Relaxed surfaces of Ca2VWO6 (P21/c)

Miller indices refer to the conventional cell with roughly a = 5.5 Å, b = 5.7 Å, c = 9.6 Å, beta = 124.8°. A slab's termination, or an adsorbate's site, needn't be the most stable one. Unless it was free, the lattice is the bulk crystal's, which may come from another functional.

A (010) slab (8 Ca, 24 O, 4 V and 4 W atoms), relaxed in r2SCAN:
40
Lattice="5.3986 0 0 -0.017 7.7102 0 0 0 26.5102" pbc="T T F"
O 4.287 4.402 7.673
O 1.584 3.61 8.17
Ca 2.669 5.481 8.949
O 4.951 1.981 9.002
W 5.355 3.829 8.956
V 5.286 0.011 9.372
O 0.422 5.797 9.353
Ca 2.65 2.109 9.512
O 3.458 7.488 9.953
O 3.872 4.113 10.302
O 1.112 0.373 10.767
O 1.087 3.534 10.796
Ca 0.053 5.56 11.64
O 3.164 1.867 11.806
W 2.712 7.694 11.82
O 2.361 5.801 11.948
V 2.743 3.837 11.96
Ca 0.08 1.973 12.138
O 4.319 7.383 12.822
O 4.354 4.104 13.131
O 1.663 0.249 13.379
O 1.628 3.528 13.688
Ca 2.771 5.828 14.371
V 0.036 7.693 14.549
O 5.069 1.946 14.562
W 0.021 3.839 14.689
O 0.456 5.722 14.703
Ca 2.761 1.705 14.869
O 3.803 4.229 15.742
O 3.778 7.39 15.713
O 1.181 0.259 16.207
O 0.767 3.633 16.556
Ca 5.34 5.964 16.997
V 2.578 3.867 17.137
O 3.13 1.942 17.156
O 2.243 5.836 17.507
Ca 5.377 1.626 17.56
W 2.647 7.685 17.553
O 4.274 7.465 18.34
O 1.596 0.547 18.836

A (010) slab with CO added as an adsorbate (1 C, 8 Ca, 25 O, 4 V and 4 W atoms), relaxed in r2SCAN with the first 28 atoms held:
42
Lattice="5.3986 0 0 -0.017 7.7102 0 0 0 26.5102" pbc="T T F"
O 4.287 4.402 6.423
O 1.584 3.61 6.919
W 5.355 3.829 7.706
Ca 2.669 5.481 7.699
O 4.951 1.981 7.752
V 5.286 0.011 8.122
O 0.422 5.797 8.103
Ca 2.65 2.109 8.262
O 3.458 7.488 8.703
O 3.872 4.113 9.052
O 1.112 0.373 9.517
O 1.087 3.534 9.546
Ca 0.053 5.56 10.39
O 3.164 1.867 10.556
W 2.712 7.694 10.57
V 2.743 3.837 10.71
O 2.361 5.801 10.698
Ca 0.08 1.973 10.888
O 4.319 7.383 11.572
O 4.354 4.104 11.881
O 1.663 0.249 12.129
O 1.628 3.528 12.438
Ca 2.771 5.828 13.121
O 5.069 1.946 13.312
V 0.036 7.693 13.299
W 0.021 3.839 13.439
O 0.456 5.722 13.453
Ca 2.761 1.705 13.619
O 3.772 7.383 14.433
O 3.823 4.229 14.517
O 1.156 0.277 14.956
O 0.93 3.597 15.208
Ca 5.311 5.944 15.759
O 3.132 1.906 15.864
V 2.689 3.916 16.037
O 2.196 5.86 16.209
W 2.651 0.002 16.288
Ca 5.375 1.675 16.356
O 4.252 7.459 17.074
O 1.6 0.558 17.585
C 3.968 3.927 17.561
O 4.713 3.672 18.415

A (010) slab with CO added as an adsorbate (1 C, 8 Ca, 25 O, 4 V and 4 W atoms, net moment 2 μB), relaxed in r2SCAN with the first 28 atoms held:
42
Lattice="5.3986 0 0 -0.017 7.7102 0 0 0 26.5102" pbc="T T F"
O 4.287 4.402 6.423
O 1.584 3.61 6.919
W 5.355 3.829 7.706
Ca 2.669 5.481 7.699
O 4.951 1.981 7.752
V 5.286 0.011 8.122
O 0.422 5.797 8.103
Ca 2.65 2.109 8.262
O 3.458 7.488 8.703
O 3.872 4.113 9.052
O 1.112 0.373 9.517
O 1.087 3.534 9.546
Ca 0.053 5.56 10.39
O 3.164 1.867 10.556
W 2.712 7.694 10.57
V 2.743 3.837 10.71
O 2.361 5.801 10.698
Ca 0.08 1.973 10.888
O 4.319 7.383 11.572
O 4.354 4.104 11.881
O 1.663 0.249 12.129
O 1.628 3.528 12.438
Ca 2.771 5.828 13.121
O 5.069 1.946 13.312
V 0.036 7.693 13.299
W 0.021 3.839 13.439
O 0.456 5.722 13.453
Ca 2.761 1.705 13.619
O 3.755 7.401 14.435
O 3.832 4.241 14.515
O 1.158 0.263 14.96
O 0.922 3.586 15.19
Ca 5.314 5.88 15.792
O 3.091 1.956 15.904
V 2.752 3.898 16.025
O 2.225 5.803 16.209
W 2.633 7.675 16.268
Ca 5.39 1.692 16.43
O 4.257 7.461 17.047
C 4.033 3.939 17.424
O 1.612 0.494 17.581
O 4.82 3.631 18.25

A (010) slab (8 Ca, 24 O, 4 V and 4 W atoms), relaxed in HSE06+D4 with the first 28 atoms held:
40
Lattice="5.3986 0 0 -0.017 7.7102 0 0 0 26.5102" pbc="T T F"
O 4.287 4.402 6.423
O 1.584 3.61 6.919
W 5.355 3.829 7.706
Ca 2.669 5.481 7.699
O 4.951 1.981 7.752
V 5.286 0.011 8.122
O 0.422 5.797 8.103
Ca 2.65 2.109 8.262
O 3.458 7.488 8.703
O 3.872 4.113 9.052
O 1.112 0.373 9.517
O 1.087 3.534 9.546
Ca 0.053 5.56 10.39
O 3.164 1.867 10.556
W 2.712 7.694 10.57
V 2.743 3.837 10.71
O 2.361 5.801 10.698
Ca 0.08 1.973 10.888
O 4.319 7.383 11.572
O 4.354 4.104 11.881
O 1.663 0.249 12.129
O 1.628 3.528 12.438
Ca 2.771 5.828 13.121
O 5.069 1.946 13.312
V 0.036 7.693 13.299
W 0.021 3.839 13.439
O 0.456 5.722 13.453
Ca 2.761 1.705 13.619
O 3.824 4.246 14.457
O 3.752 7.378 14.476
O 1.201 0.265 14.963
O 0.754 3.627 15.262
Ca 5.347 5.983 15.717
O 3.167 1.924 15.875
V 2.589 3.854 15.89
Ca 5.384 1.611 16.274
O 2.215 5.853 16.265
W 2.656 7.677 16.284
O 4.273 7.457 17.072
O 1.626 0.584 17.555

A (010) slab with CO added as an adsorbate (1 C, 8 Ca, 25 O, 4 V and 4 W atoms), relaxed in HSE06+D4 with the first 28 atoms held:
42
Lattice="5.3986 0 0 -0.017 7.7102 0 0 0 26.5102" pbc="T T F"
O 4.287 4.402 6.423
O 1.584 3.61 6.919
W 5.355 3.829 7.706
Ca 2.669 5.481 7.699
O 4.951 1.981 7.752
V 5.286 0.011 8.122
O 0.422 5.797 8.103
Ca 2.65 2.109 8.262
O 3.458 7.488 8.703
O 3.872 4.113 9.052
O 1.112 0.373 9.517
O 1.087 3.534 9.546
Ca 0.053 5.56 10.39
O 3.164 1.867 10.556
W 2.712 7.694 10.57
V 2.743 3.837 10.71
O 2.361 5.801 10.698
Ca 0.08 1.973 10.888
O 4.319 7.383 11.572
O 4.354 4.104 11.881
O 1.663 0.249 12.129
O 1.628 3.528 12.438
Ca 2.771 5.828 13.121
O 5.069 1.946 13.312
V 0.036 7.693 13.299
W 0.021 3.839 13.439
O 0.456 5.722 13.453
Ca 2.761 1.705 13.619
O 3.857 4.243 14.518
O 3.739 7.377 14.46
O 1.173 0.278 14.963
O 0.915 3.596 15.185
Ca 5.314 5.976 15.73
O 3.148 1.911 15.842
V 2.677 3.906 16.026
O 2.171 5.869 16.232
Ca 5.369 1.651 16.28
W 2.634 7.707 16.274
O 4.245 7.463 17.062
O 1.612 0.604 17.551
C 3.802 3.998 17.689
O 4.35 3.934 18.689

A (010) slab with N added as an adsorbate (8 Ca, 1 N, 24 O, 4 V and 4 W atoms, net moment 3.2 μB), relaxed in RPBE with the first 28 atoms held:
41
Lattice="5.4887 0 0 -0.0081 7.8315 0 0 0 26.6587" pbc="T T F"
O 4.363 4.446 6.404
O 1.596 3.672 6.923
W 5.435 3.89 7.713
Ca 2.704 5.57 7.688
O 5.052 2.006 7.763
O 0.413 5.908 8.1
V 5.379 0.018 8.176
Ca 2.698 2.136 8.268
O 3.562 7.601 8.737
O 3.926 4.174 9.078
O 1.155 0.375 9.515
O 1.117 3.601 9.604
Ca 0.07 5.635 10.446
O 3.204 1.907 10.605
W 2.771 7.819 10.628
V 2.792 3.902 10.756
O 2.416 5.889 10.758
Ca 0.08 2.001 10.945
O 4.403 7.512 11.653
O 4.42 4.164 11.948
O 1.68 0.249 12.21
O 1.662 3.596 12.505
Ca 2.821 5.917 13.213
O 5.165 1.973 13.4
V 0.044 7.817 13.402
W 0.031 3.903 13.53
O 0.455 5.822 13.553
Ca 2.818 1.72 13.712
O 3.843 4.245 14.55
O 3.905 7.529 14.457
O 1.203 0.265 15.063
O 0.894 3.649 15.217
O 3.105 1.961 16.014
Ca 5.469 5.958 16.063
V 3.039 4.002 16.23
O 2.337 5.92 16.321
W 2.674 0.016 16.422
Ca 5.409 1.858 16.644
N 4.307 4.078 17.245
O 4.316 7.655 17.184
O 1.618 0.479 17.764

A (010) slab (8 Ca, 24 O, 4 V and 4 W atoms), relaxed in RPBE with the first 28 atoms held:
40
Lattice="5.4887 0 0 -0.0081 7.8315 0 0 0 26.6587" pbc="T T F"
O 4.363 4.446 6.404
O 1.596 3.672 6.923
W 5.435 3.89 7.713
Ca 2.704 5.57 7.688
O 5.052 2.006 7.763
O 0.413 5.908 8.1
V 5.379 0.018 8.176
Ca 2.698 2.136 8.268
O 3.562 7.601 8.737
O 3.926 4.174 9.078
O 1.155 0.375 9.515
O 1.117 3.601 9.604
Ca 0.07 5.635 10.446
O 3.204 1.907 10.605
W 2.771 7.819 10.628
V 2.792 3.902 10.756
O 2.416 5.889 10.758
Ca 0.08 2.001 10.945
O 4.403 7.512 11.653
O 4.42 4.164 11.948
O 1.68 0.249 12.21
O 1.662 3.596 12.505
Ca 2.821 5.917 13.213
O 5.165 1.973 13.4
V 0.044 7.817 13.402
W 0.031 3.903 13.53
O 0.455 5.822 13.553
Ca 2.818 1.72 13.712
O 3.89 4.288 14.635
O 3.859 7.515 14.554
O 1.187 0.26 15.08
O 0.814 3.687 15.428
Ca 5.442 6.053 15.887
V 2.626 3.928 15.981
O 3.165 1.99 16.061
O 2.304 5.921 16.395
W 2.69 7.803 16.445
Ca 5.456 1.651 16.473
O 4.339 7.584 17.237
O 1.626 0.528 17.755

A (010) slab with C added as an adsorbate (1 C, 8 Ca, 24 O, 4 V and 4 W atoms, net moment 2.7 μB), relaxed in RPBE with the first 28 atoms held:
41
Lattice="5.4887 0 0 -0.0081 7.8315 0 0 0 26.6587" pbc="T T F"
O 4.363 4.446 6.404
O 1.596 3.672 6.923
W 5.435 3.89 7.713
Ca 2.704 5.57 7.688
O 5.052 2.006 7.763
O 0.413 5.908 8.1
V 5.379 0.018 8.176
Ca 2.698 2.136 8.268
O 3.562 7.601 8.737
O 3.926 4.174 9.078
O 1.155 0.375 9.515
O 1.117 3.601 9.604
Ca 0.07 5.635 10.446
O 3.204 1.907 10.605
W 2.771 7.819 10.628
V 2.792 3.902 10.756
O 2.416 5.889 10.758
Ca 0.08 2.001 10.945
O 4.403 7.512 11.653
O 4.42 4.164 11.948
O 1.68 0.249 12.21
O 1.662 3.596 12.505
Ca 2.821 5.917 13.213
O 5.165 1.973 13.4
V 0.044 7.817 13.402
W 0.031 3.903 13.53
O 0.455 5.822 13.553
Ca 2.818 1.72 13.712
O 3.921 7.547 14.426
O 3.867 4.281 14.552
O 1.233 0.249 15.002
O 0.882 3.614 15.166
O 3.106 1.972 16.028
Ca 0.026 5.92 16.111
V 3.095 3.961 16.257
O 2.381 5.911 16.31
W 2.69 7.819 16.401
Ca 5.421 1.867 16.73
O 4.338 7.649 17.159
C 4.391 4.067 17.307
O 1.637 0.427 17.737

A (010) slab with C added as an adsorbate (1 C, 8 Ca, 24 O, 4 V and 4 W atoms, net moment 2 μB), relaxed in RPBE with the first 28 atoms held:
41
Lattice="5.4887 0 0 -0.0081 7.8315 0 0 0 26.6587" pbc="T T F"
O 4.363 4.446 6.404
O 1.596 3.672 6.923
W 5.435 3.89 7.713
Ca 2.704 5.57 7.688
O 5.052 2.006 7.763
O 0.413 5.908 8.1
V 5.379 0.018 8.176
Ca 2.698 2.136 8.268
O 3.562 7.601 8.737
O 3.926 4.174 9.078
O 1.155 0.375 9.515
O 1.117 3.601 9.604
Ca 0.07 5.635 10.446
O 3.204 1.907 10.605
W 2.771 7.819 10.628
V 2.792 3.902 10.756
O 2.416 5.889 10.758
Ca 0.08 2.001 10.945
O 4.403 7.512 11.653
O 4.42 4.164 11.948
O 1.68 0.249 12.21
O 1.662 3.596 12.505
Ca 2.821 5.917 13.213
O 5.165 1.973 13.4
V 0.044 7.817 13.402
W 0.031 3.903 13.53
O 0.455 5.822 13.553
Ca 2.818 1.72 13.712
O 3.9 4.319 14.628
O 3.842 7.502 14.565
O 1.222 0.263 15.137
O 0.892 3.605 15.337
Ca 5.418 6.029 15.896
V 2.618 4.074 16.03
O 3.245 1.965 16.091
O 2.276 5.887 16.456
W 2.724 7.766 16.454
Ca 0.084 1.778 16.844
C 3.403 2.964 17.216
O 4.377 7.557 17.223
O 1.741 0.49 17.816

A (010) slab with C added as an adsorbate (1 C, 8 Ca, 24 O, 4 V and 4 W atoms, net moment 2 μB), relaxed in RPBE with the first 28 atoms held:
41
Lattice="5.4887 0 0 -0.0081 7.8315 0 0 0 26.6587" pbc="T T F"
O 4.363 4.446 6.404
O 1.596 3.672 6.923
W 5.435 3.89 7.713
Ca 2.704 5.57 7.688
O 5.052 2.006 7.763
O 0.413 5.908 8.1
V 5.379 0.018 8.176
Ca 2.698 2.136 8.268
O 3.562 7.601 8.737
O 3.926 4.174 9.078
O 1.155 0.375 9.515
O 1.117 3.601 9.604
Ca 0.07 5.635 10.446
O 3.204 1.907 10.605
W 2.771 7.819 10.628
V 2.792 3.902 10.756
O 2.416 5.889 10.758
Ca 0.08 2.001 10.945
O 4.403 7.512 11.653
O 4.42 4.164 11.948
O 1.68 0.249 12.21
O 1.662 3.596 12.505
Ca 2.821 5.917 13.213
O 5.165 1.973 13.4
V 0.044 7.817 13.402
W 0.031 3.903 13.53
O 0.455 5.822 13.553
Ca 2.818 1.72 13.712
O 3.882 4.274 14.576
O 3.824 7.498 14.585
O 1.189 0.268 15.165
O 0.854 3.686 15.401
O 3.239 2.032 16.031
V 2.668 3.867 15.997
Ca 5.297 5.973 16.016
W 2.689 0.163 16.491
Ca 5.464 1.753 16.613
O 2.277 6.024 16.753
C 3.159 5.03 17.276
O 4.312 7.687 17.262
O 1.664 0.791 17.81

A (001) slab (8 Ca, 24 O, 4 V and 4 W atoms), relaxed in r2SCAN+U with the first 14 atoms held:
40
Lattice="5.4107 0 0 0 5.5747 0 0 0 28.9972" pbc="T T F"
O 3.892 1.083 13.049
O 4.419 3.987 13.007
W 0.044 0 13.38
V 2.75 2.787 13.38
O 1.607 4.491 13.712
O 1.08 1.588 13.753
O 4.986 5.422 15.244
Ca 2.696 0.289 15.3
Ca 0.113 3.076 15.328
O 3.233 2.635 15.383
O 1.202 1.704 16.916
O 1.729 4.376 16.874
V 0.059 0 17.247
W 2.764 2.787 17.247
O 5.041 5.356 7.474
O 3.145 2.591 7.632
Ca 2.931 0.253 7.756
Ca 5.352 3.185 7.756
O 1.123 1.745 9.217
O 1.721 4.406 9.164
V 0.047 0.022 9.476
W 2.693 2.789 9.498
O 3.732 1.164 9.846
O 4.31 3.847 9.804
Ca 5.379 2.494 11.443
O 2.286 2.931 11.381
O 0.501 0.153 11.515
Ca 2.801 5.282 11.478
O 3.808 1.205 17.63
O 4.326 3.878 17.612
O 2.295 2.922 19.124
O 0.612 0.135 19.2
Ca 5.389 2.574 19.294
Ca 2.917 5.296 19.272
O 4.042 1.148 20.785
O 4.334 4.103 20.801
W 0.194 5.56 20.971
V 2.742 2.743 21.117
O 1.526 4.371 21.383
O 1.154 1.47 21.471

A (010) slab (8 Ca, 24 O, 4 V and 4 W atoms), relaxed in r2SCAN+U:
40
Lattice="5.4107 0 0 -0.0296 7.7341 0 0 0 26.5585" pbc="T T F"
O 4.318 4.417 7.671
O 1.599 3.626 8.197
O 4.975 2.019 9.031
W 5.376 3.857 8.961
Ca 2.689 5.504 8.975
V 5.31 0.006 9.369
O 0.443 5.789 9.384
Ca 2.682 2.101 9.527
O 3.413 7.519 9.887
O 3.908 4.148 10.314
O 1.107 0.371 10.834
O 1.133 3.534 10.848
Ca 0.032 5.579 11.683
O 3.174 1.919 11.807
W 2.683 7.71 11.824
V 2.732 3.838 11.973
O 2.301 5.76 12.012
Ca 0.045 1.982 12.173
O 4.272 7.391 12.815
O 4.324 4.136 13.099
O 1.634 0.268 13.459
O 1.581 3.523 13.742
Ca 2.735 5.848 14.385
O 5.021 1.892 14.545
V 0.012 7.705 14.585
W -0.008 3.842 14.734
O 0.454 5.786 14.751
Ca 2.753 1.711 14.875
O 3.797 4.237 15.723
O 3.822 7.402 15.708
O 1.217 0.281 16.243
O 0.723 3.652 16.67
Ca 5.373 5.967 17.031
O 3.163 1.922 17.174
V 2.591 3.873 17.189
O 2.255 5.885 17.527
Ca -0.001 1.637 17.584
W 2.656 7.723 17.597
O 4.29 7.492 18.36
O 1.627 0.548 18.886

A (11-3) slab (16 Ca, 48 O, 8 V and 8 W atoms, net moment 4 μB), relaxed in r2SCAN+U:
80
Lattice="7.7687 0 0 0.2114 10.9747 0 0 0 26.1972" pbc="T T F"
O 0.377 3.945 7.554
O 0.285 1.11 8.024
O 7.595 6.755 7.956
O 3.851 4.51 8.1
Ca 5.975 5.221 8.647
O 5.939 2.705 8.66
Ca 1.817 5.395 8.722
W 0.077 2.744 8.835
O 6.028 8.87 8.941
V 3.982 2.976 8.997
O 2.103 7.735 9.04
V 3.97 8.149 9.149
W 7.771 8.143 9.09
Ca 6.204 0.182 9.253
Ca 1.964 0.297 9.351
O 2.033 2.723 9.383
O 4.145 1.001 9.982
O 0.561 9.838 9.981
O 7.614 4.304 10.097
O 4.729 6.596 10.193
O 7.589 1.626 10.557
O 4.385 3.844 10.725
O 3.784 9.441 10.654
O 7.777 7.288 10.771
O 2.289 5.52 11.159
Ca 2.045 8.087 11.552
W 4.009 0.074 11.704
V 0.253 5.486 11.745
W 4.129 5.494 11.71
Ca 5.801 8.189 11.673
O 6.081 10.559 11.651
V 0.121 0.008 11.784
O 2.134 0.52 11.762
Ca 2.276 2.9 11.768
Ca 6.247 2.957 11.805
O 5.986 5.445 12.256
O 4.424 1.623 12.711
O 3.832 7.091 12.743
O 0.453 3.79 12.903
O 0.792 9.387 12.994
O 3.672 4.387 13.203
O 4.011 9.983 13.294
O 7.598 1.176 13.486
O 0.632 6.682 13.454
O 6.247 8.329 13.942
O 2.119 2.279 14.435
V 4.132 2.79 14.413
Ca 5.986 10.816 14.392
Ca 2.189 10.873 14.429
W 0.243 2.724 14.493
O 6.152 3.214 14.546
Ca 6.432 5.584 14.524
W 0.335 8.279 14.487
V 4.212 8.287 14.453
Ca 2.42 5.686 14.645
O 2.175 8.253 15.038
O 4.456 6.485 15.426
O 0.68 4.333 15.543
O 7.848 9.93 15.472
O 4.432 1.173 15.64
O 7.504 7.178 16.005
O 4.619 9.469 16.101
O 0.108 1.797 16.215
O 3.903 3.935 16.216
O 2.22 0.076 16.815
Ca 2.289 2.501 16.846
Ca 5.817 2.617 16.944
V 0.494 5.624 17.048
W 4.462 5.63 17.107
O 2.361 6.038 17.157
V 0.482 10.797 17.2
O 6.205 4.903 17.257
W 4.176 0.055 17.362
O 6.083 0.093 17.537
Ca 2.647 8.378 17.475
Ca 6.258 8.552 17.55
O 0.613 9.263 18.097
O 3.968 1.688 18.173
O 4.638 7.019 18.242
O 4.087 9.829 18.643

A (10-1) slab (8 Ca, 24 O, 4 V and 4 W atoms), relaxed in r2SCAN+U:
40
Lattice="5.5747 0 0 0 7.7341 0 0 0 26.2592" pbc="T T F"
O 1.652 7.308 7.62
O 4.446 7.573 8.168
O 2.844 1.879 8.833
W 2.786 7.718 8.903
Ca 0.247 6.079 9.125
V 2.653 3.804 9.337
Ca 5.274 1.685 9.362
O 2.749 5.825 9.511
O 0.756 3.746 9.828
O 1.235 0.221 10.211
O 3.926 0.261 10.762
O 3.933 3.528 10.77
O 5.472 5.777 11.426
W 0.034 3.9 11.708
Ca 2.617 1.774 11.782
Ca 3.099 5.951 11.763
V 0.062 7.726 11.891
O 0.238 2.018 12.079
O 1.682 4.169 12.632
O 1.777 7.493 12.984
O 4.564 4.12 13.279
O 4.47 7.444 13.632
O 3.025 1.862 14.184
V 2.848 3.888 14.372
Ca 5.405 2.106 14.48
Ca 0.311 5.662 14.499
W 2.822 7.713 14.555
O 2.685 5.836 14.838
O 1.145 0.352 15.493
O 1.137 3.619 15.502
O 4.021 3.658 16.053
O 3.541 0.133 16.437
O 5.534 5.789 16.753
V 5.438 0.076 16.925
Ca 2.484 2.195 16.901
Ca 3.033 5.535 17.139
O 0.055 2 17.431
W 5.571 3.895 17.361
O 1.657 4.041 18.096
O 4.438 4.305 18.644

A (011) slab (12 Ca, 36 O, 6 V and 6 W atoms), relaxed in r2SCAN+U with the first 22 atoms held:
60
Lattice="5.4107 0 0 -0.0296 9.5338 0 0 0 28.5871" pbc="T T F"
V 0 3.26 12.032
V 2.691 8.027 12.032
O 4.36 9.03 12.787
Ca 2.774 1.511 12.937
O 3.174 6.312 13.08
O 3.741 3.658 13.223
O 1.142 4.525 13.221
O 0.483 1.724 13.328
Ca 0.054 6.616 13.405
O 1.548 8.754 13.609
W 0.015 0.123 14.294
W 2.705 4.89 14.294
O 3.863 1.025 14.979
Ca 5.357 3.164 15.182
O 4.927 8.055 15.259
O 4.268 5.254 15.366
O 1.67 6.121 15.364
O 2.237 3.467 15.507
Ca 2.637 8.268 15.65
O 1.05 0.749 15.8
V 2.72 1.753 16.555
V 0 6.519 16.555
V 5.314 0.145 7.882
O 4.392 5.934 8.275
O 3.486 2.767 8.471
Ca 2.684 7.465 8.575
O 3.589 0.106 8.706
O 1.086 1.405 8.651
O 0.506 8.088 8.821
Ca 0.162 3.502 8.896
O 1.515 5.521 9.155
W 2.766 1.644 9.692
W 5.351 6.389 9.749
O 3.829 7.292 10.519
O 1.702 2.893 10.73
O 4.899 4.796 10.729
Ca -0.018 9.384 10.813
O 4.258 1.94 10.864
O 2.247 0.23 10.983
Ca 2.614 5.025 11.144
O 1.007 7.083 11.29
O 4.333 2.879 17.341
Ca 2.815 4.831 17.4
O 3.216 0.042 17.591
O 3.709 6.913 17.734
O 1.135 7.77 17.752
O 0.54 4.984 17.879
Ca 0.069 0.291 18.056
O 1.519 2.418 18.103
W 0.035 3.366 18.84
W 2.71 8.231 18.887
Ca 5.358 6.583 19.468
O 4.042 4.518 19.641
O 4.796 1.903 19.746
O 4.268 8.491 19.796
O 1.654 9.443 19.773
Ca 2.604 1.856 20.044
O 2.14 6.775 20.108
O 1.262 3.775 20.367
V 2.578 5.075 20.744

A (11-1) slab (12 Ca, 36 O, 6 V and 6 W atoms), relaxed in r2SCAN+U with the first 20 atoms held:
60
Lattice="7.7341 0 0 0.0207 7.7687 0 0 0 25.4194" pbc="T T F"
O 5.771 7.315 11.393
O 0.408 5.512 11.476
O 3.571 5.672 11.474
O 1.893 3.211 11.605
W 0.031 3.652 11.84
V 3.898 3.652 11.84
V 0.041 7.537 11.84
W 3.908 7.537 11.84
O 5.903 4.093 12.075
O 4.225 1.633 12.206
O 7.388 1.792 12.204
O 2.046 7.758 12.288
Ca 1.961 5.701 13.537
Ca 1.979 1.902 13.625
O 0.369 3.962 13.715
O 4.285 7.117 13.689
O 7.448 7.11 13.848
Ca 5.817 1.402 13.939
O 3.532 3.956 13.875
Ca 5.856 5.372 14.027
O 5.715 3.711 7.45
O 0.177 1.68 7.623
O 3.723 1.872 7.746
O 1.885 7.389 7.809
V 7.736 3.724 7.913
V 3.898 7.616 8.028
W 4.024 3.659 8.097
W 0.061 7.686 8.137
O 2.081 3.856 8.225
O 4.041 5.582 8.348
O 7.627 5.764 8.295
O 5.907 7.766 8.256
Ca 1.945 1.922 9.563
Ca 2.007 5.746 9.608
O 0.316 0.276 9.907
O 7.443 3.34 9.935
O 4.372 3.352 9.863
Ca 5.885 5.498 9.914
O 3.533 0.216 9.997
Ca 5.852 1.55 10.105
O 0.441 1.486 15.406
O 3.546 1.708 15.412
O 5.742 3.307 15.37
O 1.925 6.977 15.457
W 3.837 3.573 15.747
W 0.048 7.392 15.74
V 3.932 7.467 15.727
V 0.046 3.5 15.76
O 5.914 0.099 15.93
O 7.386 5.527 16.02
O 4.251 5.44 16.103
O 2.016 3.827 16.215
Ca 1.862 1.666 17.423
Ca 2.243 5.97 17.455
O 4.221 3.242 17.637
Ca 5.982 4.772 17.619
O 0.426 7.572 17.606
O 3.544 0.032 17.748
Ca 5.639 1.46 17.692
O 7.349 3.036 17.759

A (111) slab (16 Ca, 48 O, 8 V and 8 W atoms), relaxed in r2SCAN+U:
80
Lattice="7.7687 0 0 -0.2526 10.9447 0 0 0 25.6177" pbc="T T F"
O 3.496 4.304 7.384
O 3.57 9.469 7.602
O 0.345 1.716 7.805
O 7.552 7.262 7.793
Ca 5.805 8.487 8.423
O 5.763 10.874 8.354
V 0.155 0.219 8.749
Ca 2.107 2.754 8.707
W 3.849 5.402 8.73
Ca 1.738 8.285 8.65
Ca 6.229 2.706 8.756
O 5.846 5.017 8.847
V -0.07 5.759 8.751
W 3.833 10.833 8.761
O 1.905 5.969 8.926
O 4.15 1.774 9.233
O 1.815 10.844 9.183
O 4.27 7.161 9.491
O 0.381 3.829 9.884
O 7.383 9.278 9.944
O 3.557 4.398 10.3
O 7.4 1.2 10.38
O 4.086 10.011 10.428
O 7.507 6.543 10.563
O 1.828 8.2 11.019
V 3.996 2.654 11.329
Ca 5.62 5.522 11.324
Ca 1.797 5.606 11.275
O 1.964 2.207 11.361
O 6.006 3.18 11.43
V 3.849 8.17 11.393
W 0.127 2.734 11.451
W -0.032 8.222 11.503
Ca 2.037 10.803 11.521
Ca 5.912 10.748 11.703
O 5.855 8.202 11.916
O 3.62 6.433 12.516
O 0.181 9.824 12.542
O 4.34 1.015 12.58
O 0.511 4.208 12.593
O 7.62 1.644 13.038
O 3.428 9.396 13.024
O 3.757 3.78 13.075
O 0.319 7.171 13.102
O 5.852 5.402 13.701
Ca 5.795 2.856 13.915
Ca 1.901 2.801 14.096
W 3.971 5.382 14.115
V 0.089 5.434 14.225
O 5.701 10.423 14.187
W 3.811 10.87 14.167
V 0.195 0.005 14.288
O 2.227 0.452 14.256
Ca 2.141 7.998 14.342
Ca 6.088 8.082 14.294
O 2.111 5.404 14.599
O 4.201 7.06 15.055
O 4.56 1.459 15.237
O 7.621 3.593 15.19
O 0.382 9.206 15.317
O 4.324 4.326 15.674
O 3.558 9.775 15.733
O 7.437 6.442 16.127
O 0.041 0.885 16.384
O 2.123 2.759 16.434
O 2.034 7.635 16.692
O 5.861 8.587 16.771
V 4.036 2.44 16.869
W 0.105 2.77 16.856
V 4.009 7.845 16.867
W 0.089 8.202 16.888
Ca 1.831 10.85 16.91
Ca 5.479 10.898 16.861
Ca 2.201 5.319 16.968
Ca 5.903 5.117 17.195
O 5.944 2.73 17.264
O 3.846 0.943 17.812
O 4.156 6.342 17.825
O 0.369 4.135 18.016
O 0.443 9.3 18.233

A (11-2) slab (12 Ca, 36 O, 6 V and 6 W atoms), relaxed in r2SCAN+U with the first 24 atoms held:
60
Lattice="7.7687 0 0 -3.789 8.6635 0 0 0 25.3888" pbc="T T F"
O 3.573 1.141 10.947
O -1.913 4.745 10.976
V 0.106 5.207 11.154
W 3.99 5.207 11.154
O 2.124 5.668 11.332
O 0.427 0.608 11.362
O 0.552 3.31 11.842
Ca -1.619 7.933 12.233
Ca 2.351 7.868 12.167
O 6.024 1.919 12.395
O 3.773 3.742 12.389
O 4.408 6.373 12.637
W 0.116 1.75 12.887
V 4 1.75 12.887
O -0.197 5.79 13.137
O 1.977 1.58 13.379
O 0.438 8.421 13.385
Ca 5.831 4.23 13.541
Ca 1.861 4.295 13.607
O 7.449 0.189 13.932
O -0.195 2.891 14.413
O 2.088 6.495 14.442
W 0.222 6.956 14.62
V 4.106 6.956 14.62
O 1.812 3.163 7.7
V 3.827 3.343 7.797
W -0.032 3.288 7.974
O 5.897 3.872 7.991
O 0.306 7.415 7.978
O -0.444 1.511 8.185
O 4.244 1.563 8.403
Ca -1.578 6.079 8.802
O 1.98 0.123 9.024
Ca 1.981 6.257 8.999
O 0.315 4.809 9.1
W 0.03 8.651 9.297
V 0.003 0.031 9.417
O 3.539 4.092 9.638
O 4.179 6.657 9.849
O 1.949 8.48 9.896
Ca 5.606 2.406 10.142
Ca 1.934 2.435 10.181
O -0.333 7.112 10.522
O 4.392 2.369 14.85
O -1.648 7.419 14.812
O 4.5 5.121 15.135
Ca 2.394 0.984 15.723
Ca 6.31 0.816 15.927
O 2.207 3.714 15.898
O 0.011 5.471 15.889
O 0.664 8.035 16.092
V 0.248 3.358 16.286
O 3.835 7.476 16.391
W 4.164 3.409 16.477
O 6.042 3.458 16.724
O 0.484 1.699 16.781
Ca 2.221 5.967 16.778
Ca -2.082 6.029 16.854
O 3.729 1.974 17.405
O 3.932 4.805 17.692
